Relaxed structures: Pnma LaInO3(110) on Cm AlGa3N4(010) [wurtzite (11-20)]

1 cell of LaInO3(110) on 1 of AlGa3N4(010), with [001] along [001]; the film is strained by +1.2% and −4.3% in the plane and +1.8% along its normal. The learned potential PET-MAD placed the film on the substrate, for up to three pairs of terminations. DFT then relaxed up to 6 Å on each side of the interface, with the rest of the substrate held and the rest of the film rigid, and the same atoms of each slab alone.

The interface (12 Al, 36 Ga, 16 In, 16 La, 48 N and 48 O atoms), relaxed in r2SCAN+rVV10:
176
Lattice="5.4754 0 0 0.0009 10.2742 0 0 0 51.2" pbc="T T F"
N 0.877 0.645 6.536
N 2.756 3.216 6.644
N 0.904 5.853 6.578
N 2.712 8.364 6.592
Ga 1.083 2.449 6.8
Ga 2.538 5.029 6.785
Al 1.093 7.612 6.819
Ga 2.558 10.172 6.788
Ga 5.45 0.002 8.104
N 3.646 0.691 8.145
Al 3.665 2.589 8.137
Ga 5.462 5.155 8.105
N 3.65 5.781 8.146
Ga 3.67 7.72 8.116
N 5.436 3.203 8.155
N 0.036 8.324 8.169
N 0.9 0.633 9.725
N 2.783 3.173 9.743
N 0.909 5.814 9.73
N 2.714 8.336 9.738
Ga 2.737 0.014 9.762
Ga 0.919 2.582 9.762
Ga 2.731 5.136 9.756
Al 0.922 7.716 9.762
N 3.658 0.689 11.319
Al 3.653 2.587 11.319
N 5.441 3.205 11.319
Ga 0.01 5.158 11.319
N 3.652 5.774 11.319
Ga 3.652 7.718 11.319
N 0.042 8.312 11.319
Ga 0.001 10.273 11.319
Ga 2.747 0.021 12.899
N 0.914 0.637 12.899
Ga 0.914 2.581 12.899
N 2.779 3.175 12.899
Ga 2.738 5.136 12.899
N 0.921 5.827 12.899
Al 0.916 7.724 12.899
N 2.704 8.342 12.899
N 3.658 0.689 14.48
Al 3.653 2.587 14.48
N 5.441 3.205 14.48
Ga 0.01 5.158 14.48
N 3.652 5.774 14.48
Ga 3.652 7.718 14.48
N 0.042 8.312 14.48
Ga 0.001 10.273 14.48
Ga 2.747 0.021 16.061
N 0.914 0.637 16.061
Ga 0.914 2.581 16.061
N 2.779 3.175 16.061
Ga 2.738 5.136 16.061
N 0.921 5.827 16.061
Al 0.916 7.724 16.061
N 2.704 8.342 16.061
N 3.658 0.689 17.642
Al 3.653 2.587 17.642
N 5.441 3.205 17.642
Ga 0.01 5.158 17.642
N 3.652 5.774 17.642
Ga 3.652 7.718 17.642
N 0.042 8.312 17.642
Ga 0.001 10.273 17.642
Ga 2.731 0.013 19.183
N 0.908 0.646 19.213
Ga 0.907 2.593 19.237
N 2.765 3.188 19.201
Ga 2.74 5.143 19.237
N 0.914 5.815 19.245
Al 0.926 7.714 19.217
N 2.713 8.337 19.218
N 3.64 0.693 20.72
Ga 5.452 0.014 20.776
Al 3.636 2.597 20.768
N 5.433 3.2 20.839
N 3.651 5.775 20.819
Ga 3.691 7.703 20.781
N 0.074 8.32 20.801
Ga 0.009 5.153 20.852
N 2.737 3.24 22.309
Ga 2.696 10.27 22.257
N 0.887 0.648 22.374
Al 0.996 7.694 22.351
N 2.777 8.324 22.378
Ga 0.911 2.598 22.451
Ga 2.744 5.186 22.467
N 0.904 5.81 22.468
N 3.605 0.766 23.683
Al 3.678 2.617 23.758
Ga 5.278 10.223 23.811
Ga 3.842 7.639 23.897
N 0.18 8.33 23.913
N 5.448 3.208 24.071
Ga 5.408 5.143 24.076
N 3.618 5.78 24.061
O 3.049 2.798 25.426
O 3.257 8.467 25.509
O 0.082 0.426 25.589
In 1.351 7.671 25.639
La 2.388 0.512 25.719
O 0.714 5.733 25.778
In 5.096 2.394 26.17
La 2.217 4.375 27.041
O 1.302 8.896 27.42
O 1.157 2.061 27.608
O 3.745 0.708 27.715
O 4.428 3.774 27.671
La 4.452 8.735 27.778
O 3.21 6.503 28.009
In 1.948 0.381 28.793
In 4.83 5.489 28.851
O 1.202 4.653 29.33
La 4.845 2.271 29.598
O 5.356 7.378 29.699
O 3.04 9.146 29.913
O 0.288 0.107 30.016
O 2.61 1.907 30.208
La 2.148 6.954 30.205
O 3.809 4.736 30.531
In 2.019 3.743 31.175
In 4.758 8.879 31.173
O 0.311 2.65 31.836
La 1.902 0.521 32.097
O 1.42 5.579 32.187
O 3.72 7.406 32.364
O 0.984 8.594 32.431
O 4.159 0.145 32.61
La 4.64 5.206 32.702
O 3.049 3.072 32.961
In 4.757 1.981 33.625
In 2.02 7.119 33.624
O 0.991 0.894 34.288
La 4.875 9.032 34.548
O 5.357 3.817 34.636
O 3.059 5.644 34.812
O 0.319 6.832 34.882
O 2.619 8.659 35.062
La 2.136 3.443 35.152
O 3.727 1.309 35.411
In 2.018 0.222 36.076
In 4.757 5.358 36.075
O 0.311 9.403 36.738
La 1.903 7.274 36.999
O 1.42 2.058 37.088
O 3.719 3.885 37.266
O 0.984 5.073 37.333
O 4.159 6.898 37.512
La 4.639 1.684 37.604
O 3.05 9.825 37.862
In 2.02 3.598 38.526
In 4.757 8.734 38.526
O 1.022 7.64 39.21
La 4.895 5.539 39.427
O 5.33 0.282 39.531
O 3.022 2.068 39.621
O 0.286 3.339 39.782
O 2.642 5.093 40.04
La 2.115 10.156 40.039
O 3.779 8.025 40.298
In 4.662 1.836 40.907
In 2.102 6.937 41.028
O 0.353 5.902 41.657
La 1.734 3.697 41.998
O 1.519 8.759 42.006
O 3.631 0.317 42.084
O 0.892 1.53 42.102
O 3.968 3.3 42.358
La 4.699 8.504 42.496
O 3.221 6.517 42.919
In 4.626 5.138 43.234
In 1.886 0.125 43.389
O 0.512 3.974 44.097
O 0.033 9.877 44.216
La 4.769 1.794 44.279
O 2.626 1.503 44.675

The strained slab of Pnma LaInO3(110) alone (16 In, 16 La and 48 O atoms), relaxed in r2SCAN+rVV10:
80
Lattice="5.4754 0 0 0.0009 10.2742 0 0 0 33.6" pbc="T T F"
O 5.368 0.705 6.968
La 2.025 0.391 7.326
O 2.767 2.578 7.431
O 3.257 8.501 7.553
In 4.618 2.07 8.265
In 1.893 7.328 8.409
O 0.502 5.937 8.74
La 1.948 3.951 9.166
O 1.228 9.166 9.276
O 3.616 0.672 9.542
O 0.871 1.882 9.577
O 4.246 3.713 9.643
La 4.471 8.794 9.666
O 3.095 6.579 9.989
In 4.833 5.531 10.619
In 1.911 0.358 10.733
O 1.03 4.444 11.362
La 4.838 2.313 11.626
O 5.373 7.376 11.61
O 3.016 9.137 11.866
O 0.27 0.12 12.018
O 2.578 1.912 12.115
La 2.143 6.935 12.218
O 3.753 4.825 12.439
In 2.011 3.735 13.128
In 4.751 8.871 13.126
O 0.304 2.642 13.789
La 1.895 0.513 14.051
O 1.413 5.571 14.14
O 3.712 7.398 14.317
O 0.977 8.586 14.384
O 4.152 0.137 14.563
La 4.632 5.198 14.655
O 3.042 3.064 14.914
In 4.75 1.973 15.578
In 2.013 7.111 15.577
O 0.984 0.886 16.241
La 4.868 9.024 16.501
O 5.35 3.809 16.59
O 3.052 5.636 16.766
O 0.312 6.824 16.836
O 2.611 8.651 17.016
La 2.128 3.435 17.105
O 3.72 1.301 17.365
In 2.011 0.214 18.03
In 4.75 5.35 18.028
O 0.304 9.395 18.691
O 1.413 2.05 19.042
La 1.896 7.267 18.953
O 3.712 3.877 19.219
O 0.977 5.065 19.286
O 4.152 6.89 19.465
La 4.632 1.677 19.557
O 3.043 9.817 19.816
In 2.013 3.59 20.479
In 4.75 8.726 20.48
O 1.015 7.632 21.163
La 4.888 5.531 21.38
O 5.322 0.274 21.484
O 3.015 2.06 21.574
O 0.279 3.331 21.735
O 2.635 5.085 21.993
La 2.108 10.148 21.992
O 3.771 8.018 22.251
In 4.655 1.828 22.861
In 2.095 6.929 22.982
O 0.346 5.894 23.61
O 3.624 0.309 24.037
La 1.727 3.689 23.951
O 1.512 8.751 23.959
O 0.884 1.523 24.055
O 3.961 3.292 24.312
La 4.692 8.496 24.449
O 3.214 6.509 24.873
In 4.619 5.13 25.188
In 1.879 0.117 25.342
O 0.505 3.967 26.051
La 4.762 1.786 26.232
O 0.026 9.869 26.169
O 2.619 1.495 26.628

The strained slab of Pnma LaInO3(110) alone (16 In, 16 La and 48 O atoms), relaxed in r2SCAN+rVV10:
80
Lattice="5.4754 0 0 0.0009 10.2742 0 0 0 33.6" pbc="T T F"
La 3.066 0.156 6.974
O 3.754 2.353 7.122
O 0.793 0.354 7.209
O 2.372 8.246 7.596
In 0.497 8.837 8.336
In 3.144 3.755 8.39
O 4.181 9.976 8.952
La 0.209 1.744 9.166
O 5.293 7.112 9.252
O 2.258 5.193 9.483
O 4.86 3.933 9.575
O 2.453 2.172 9.686
La 3.057 7.456 9.712
O 1.397 9.639 10.085
In 0.419 5.503 10.566
In 3.119 0.378 10.764
O 4.831 1.454 11.361
La 3.26 3.637 11.651
O 3.724 8.805 11.705
O 1.464 6.954 11.826
O 4.23 5.803 11.935
O 0.995 3.973 12.105
La 0.511 9.123 12.239
O 2.108 1.034 12.506
In 0.409 2.12 13.124
In 3.148 7.258 13.122
O 4.177 3.213 13.785
La 0.294 5.342 14.047
O 5.286 0.284 14.136
O 2.111 8.731 14.313
O 4.85 7.543 14.38
O 2.55 5.718 14.559
La 3.03 0.657 14.651
O 1.44 2.791 14.91
In 3.148 3.882 15.574
In 0.411 9.018 15.573
O 4.858 4.969 16.237
La 3.265 7.105 16.497
O 3.748 2.046 16.585
O 1.45 0.219 16.761
O 4.186 9.305 16.831
O 1.009 7.478 17.012
La 0.526 2.42 17.101
O 2.118 4.554 17.361
In 3.148 0.505 18.024
In 0.41 5.641 18.026
O 4.177 6.734 18.687
La 0.294 8.863 18.948
O 5.286 3.805 19.037
O 2.11 1.978 19.215
O 4.85 0.79 19.282
O 2.551 9.239 19.461
La 3.03 4.179 19.553
O 1.44 6.312 19.811
In 0.411 2.265 20.475
In 3.148 7.403 20.476
O 4.852 8.494 21.08
La 3.249 0.395 21.355
O 3.728 5.545 21.484
O 1.494 3.717 21.66
O 4.202 2.57 21.763
O 0.985 0.714 21.892
La 0.521 5.886 21.948
O 2.102 8.077 22.242
In 0.379 9.139 22.836
In 3.156 4.017 23.028
O 4.132 10.163 23.494
La 0.317 2.06 23.885
O 5.167 7.328 23.856
O 2.115 5.591 24.01
O 4.994 4.329 24.116
O 2.56 2.395 24.328
La 2.93 7.774 24.457
O 1.432 9.818 24.662
In 0.394 5.789 25.195
In 3.241 0.677 25.253
O 5.112 1.274 26.005
O 1.03 7.234 26.41
O 3.574 9.165 26.377
La 0.336 9.412 26.674
